Relaxed crystal structures

CaBe15Se16 (P-3m1), relaxed in HSE06:
{"group": "P-3m1", "cell": {"a": 7.037, "c": 11.885}, "sites": [["Ca", "1a", 0, 0, 0], ["Be", "1b", 0, 0, 0.5], ["Be", "2c", 0, 0, 0.256], ["Be", "3e", 0.5, 0, 0], ["Be", "3f", 0.5, 0, 0.5], ["Be", "6i", 0.4821, 0.5179, 0.2732], ["Se", "6i", 0.169, 0.831, 0.1599], ["Se", "2d", "1/3", "2/3", 0.9176], ["Se", "6i", 0.8301, 0.1699, 0.3831], ["Se", "2d", "1/3", "2/3", 0.3893]]}

CaBe11Se12 (R-3c), relaxed in HSE06:
{"group": "R-3c", "cell": {"a": 12.669, "c": 19.212}, "sites": [["Ca", "6b", 0, 0, 0], ["Be", "12c", 0, 0, 0.1579], ["Be", "18d", 0.5, 0, 0], ["Be", "36f", 0.2379, 0.4011, 0.012], ["Se", "36f", 0.1691, 0.0092, 0.1107], ["Se", "18e", 0.8214, 0, 0.25], ["Se", "18e", 0.3485, 0, 0.25]]}

CaBe11Se12 (P-31m), relaxed in HSE06:
{"group": "P-31m", "cell": {"a": 6.193, "c": 11.521}, "sites": [["Ca", "1a", 0, 0, 0], ["Be", "1b", 0, 0, 0.5], ["Be", "2e", 0, 0, 0.2985], ["Be", "2c", "1/3", "2/3", 0], ["Be", "2d", "1/3", "2/3", 0.5], ["Be", "4h", "1/3", "2/3", 0.2387], ["Se", "6k", 0.3617, 0, 0.1369], ["Se", "6k", 0.6678, 0, 0.3805]]}

Be11SnSe12 (P-31m), relaxed in HSE06:
{"group": "P-31m", "cell": {"a": 6.204, "c": 11.599}, "sites": [["Sn", "1a", 0, 0, 0], ["Be", "1b", 0, 0, 0.5], ["Be", "2e", 0, 0, 0.3023], ["Be", "2c", "1/3", "2/3", 0], ["Be", "2d", "1/3", "2/3", 0.5], ["Be", "4h", "1/3", "2/3", 0.2409], ["Se", "6k", 0.3652, 0, 0.1377], ["Se", "6k", 0.6677, 0, 0.3809]]}

NaYBe13Se15 (P-6c2), relaxed in HSE06:
{"group": "P-6c2", "cell": {"a": 6.241, "c": 31.221}, "sites": [["Be", "2a", 0, 0, 0], ["Na", "2c", "1/3", "2/3", 0], ["Y", "2e", "2/3", "1/3", 0], ["Be", "4g", 0, 0, 0.0793], ["Be", "4h", "1/3", "2/3", 0.0945], ["Be", "4i", "2/3", "1/3", 0.1381], ["Be", "4g", 0, 0, 0.163], ["Be", "4h", "1/3", "2/3", 0.2124], ["Be", "4i", "2/3", "1/3", 0.2166], ["Se", "12l", 0.3154, -0.0087, 0.0564], ["Se", "12l", 0.6497, -0.0144, 0.1523], ["Se", "6k", 0.3444, 0.001, 0.25]]}

CaBe11Se12 (P-31m), relaxed in r2SCANh:
{"group": "P-31m", "cell": {"a": 6.223, "c": 11.679}, "sites": [["Ca", "1a", 0, 0, 0], ["Be", "1b", 0, 0, 0.5], ["Be", "2e", 0, 0, 0.3095], ["Be", "2c", "1/3", "2/3", 0], ["Be", "2d", "1/3", "2/3", 0.5], ["Be", "4h", "1/3", "2/3", 0.2309], ["Se", "6k", 0.3624, 0, 0.1349], ["Se", "6k", 0.6675, 0, 0.3807]]}

SrBe11Se12 (P-31m), relaxed in HSE06:
{"group": "P-31m", "cell": {"a": 6.254, "c": 11.725}, "sites": [["Sr", "1a", 0, 0, 0], ["Be", "1b", 0, 0, 0.5], ["Be", "2e", 0, 0, 0.3106], ["Be", "2c", "1/3", "2/3", 0], ["Be", "2d", "1/3", "2/3", 0.5], ["Be", "4h", "1/3", "2/3", 0.2361], ["Se", "6k", 0.3732, 0, 0.1394], ["Se", "6k", 0.6689, 0, 0.3823]]}

YbBe11Se12 (P-31m), relaxed in HSE06:
{"group": "P-31m", "cell": {"a": 6.202, "c": 11.508}, "sites": [["Yb", "1a", 0, 0, 0], ["Be", "1b", 0, 0, 0.5], ["Be", "2e", 0, 0, 0.2978], ["Be", "2c", "1/3", "2/3", 0], ["Be", "2d", "1/3", "2/3", 0.5], ["Be", "4h", "1/3", "2/3", 0.24], ["Se", "6k", 0.3632, 0, 0.1374], ["Se", "6k", 0.6683, 0, 0.3807]]}

YbBe11Se12 (P31m), relaxed in HSE06:
{"group": "P31m", "cell": {"a": 6.362, "c": 16.472}, "sites": [["Yb", "1a", 0, 0, -0.0171], ["Se", "3c", 0.654, 0, 0.885], ["Be", "2b", "1/3", "2/3", 0.8903], ["Se", "3c", 0.3288, 0, 0.1506], ["Be", "1a", 0, 0, 0.1744], ["Be", "2b", "1/3", "2/3", 0.1526], ["Se", "3c", 0.667, 0, 0.397], ["Be", "1a", 0, 0, 0.4085], ["Be", "2b", "1/3", "2/3", 0.4069], ["Se", "3c", 0.3332, 0, 0.6441], ["Be", "1a", 0, 0, 0.6565], ["Be", "2b", "1/3", "2/3", 0.6541]]}

YbBe11Se12 (P31m), relaxed in HSE06:
{"group": "P31m", "cell": {"a": 6.333, "c": 13.064}, "sites": [["Yb", "1a", 0, 0, 0.0121], ["Se", "3c", 0.3361, 0, 0.1609], ["Se", "3c", 0.6667, 0, 0.3929], ["Se", "3c", 0.3343, 0, 0.6216], ["Se", "3c", 0.6664, 0, 0.8513], ["Be", "3c", 0.6709, 0, 0.2198], ["Be", "3c", 0.3333, 0, 0.4478], ["Be", "3c", 0.6696, 0, 0.677], ["Be", "2b", "1/3", "2/3", 0.8652]]}
